Relaxed surfaces of Cu6NB (P-3m1)

Miller indices refer to the conventional cell with roughly a = 2.5 Å, c = 32.5 Å. A slab's termination, or an adsorbate's site, needn't be the most stable one. Unless it was free, the lattice is the bulk crystal's, which may come from another functional.

A (0001) slab (14 B, 84 Cu and 14 N atoms), relaxed in r2SCAN with the first 56 atoms held:
112
Lattice="-1.2562 6.5274 0 -6.281 2.1758 0 0 0 43.5419" pbc="T T F"
B -1.256 0.725 5.776
N -2.512 1.451 5.77
B -5.025 2.901 5.776
B -2.512 2.901 5.776
N -6.281 3.626 5.77
N -3.769 3.626 5.77
N -1.256 3.626 5.77
B -6.281 5.077 5.776
B -3.769 5.077 5.776
B -1.256 5.077 5.776
N -5.025 5.802 5.77
N -2.512 5.802 5.77
B -5.025 7.253 5.776
N -6.281 7.978 5.77
Cu -2.512 1.451 9.129
Cu -6.281 3.626 9.129
Cu -3.769 3.626 9.129
Cu -1.256 3.626 9.129
Cu -5.025 5.802 9.129
Cu -2.512 5.802 9.129
Cu -6.281 7.978 9.129
Cu 0 0 11.181
Cu -3.769 2.176 11.181
Cu -1.256 2.176 11.181
Cu -5.025 4.352 11.181
Cu -2.512 4.352 11.181
Cu -6.281 6.527 11.181
Cu -3.769 6.527 11.181
Cu -1.256 0.725 13.252
Cu -5.025 2.901 13.252
Cu -2.512 2.901 13.252
Cu -6.281 5.077 13.252
Cu -3.769 5.077 13.252
Cu -1.256 5.077 13.252
Cu -5.025 7.253 13.252
Cu -2.512 1.451 15.33
Cu -6.281 3.626 15.33
Cu -3.769 3.626 15.33
Cu -1.256 3.626 15.33
Cu -5.025 5.802 15.33
Cu -2.512 5.802 15.33
Cu -6.281 7.978 15.33
Cu 0 0 17.405
Cu -3.769 2.176 17.405
Cu -1.256 2.176 17.405
Cu -5.025 4.352 17.405
Cu -2.512 4.352 17.405
Cu -6.281 6.527 17.405
Cu -3.769 6.527 17.405
Cu -1.256 0.725 19.483
Cu -5.025 2.901 19.483
Cu -2.512 2.901 19.483
Cu -6.281 5.077 19.483
Cu -3.769 5.077 19.483
Cu -1.256 5.077 19.483
Cu -5.025 7.253 19.483
Cu -2.511 1.451 21.556
Cu -6.28 3.627 21.556
Cu -3.768 3.627 21.556
Cu -1.255 3.627 21.556
Cu -5.024 5.802 21.556
Cu -2.511 5.802 21.556
Cu -6.28 7.978 21.556
Cu -6.279 2.176 23.628
Cu -3.767 2.176 23.628
Cu -1.254 2.176 23.628
Cu -5.023 4.352 23.628
Cu -2.51 4.352 23.628
Cu -6.279 6.528 23.628
Cu -3.767 6.528 23.628
Cu -1.253 0.726 25.703
Cu -5.022 2.902 25.703
Cu -2.51 2.902 25.703
Cu -6.278 5.078 25.703
Cu -3.766 5.078 25.703
Cu -1.253 5.078 25.703
Cu -5.022 7.254 25.703
Cu -2.509 1.452 27.777
Cu -6.277 3.628 27.777
Cu -3.765 3.627 27.777
Cu -1.253 3.627 27.776
Cu -5.021 5.803 27.776
Cu -2.509 5.803 27.777
Cu -6.277 7.979 27.777
Cu -6.277 2.177 29.844
Cu -3.765 2.177 29.844
Cu -1.252 2.177 29.844
Cu -5.021 4.353 29.844
Cu -2.508 4.353 29.844
Cu -6.277 6.529 29.844
Cu -3.764 6.528 29.844
Cu -1.252 0.726 31.895
Cu -5.021 2.902 31.895
Cu -2.508 2.902 31.895
Cu -6.277 5.078 31.894
Cu -3.764 5.078 31.895
Cu -1.252 5.078 31.894
Cu -5.02 7.254 31.894
N -1.26 0.72 35.22
B -2.516 1.445 35.213
N -5.028 2.896 35.223
N -2.516 2.896 35.22
B -6.285 3.621 35.214
B -3.772 3.621 35.214
B -1.26 3.621 35.213
N -6.284 5.071 35.22
N -3.772 5.071 35.22
N -1.26 5.071 35.22
B -5.028 5.797 35.213
B -2.516 5.797 35.214
N -5.028 7.247 35.22
B -6.284 7.972 35.215
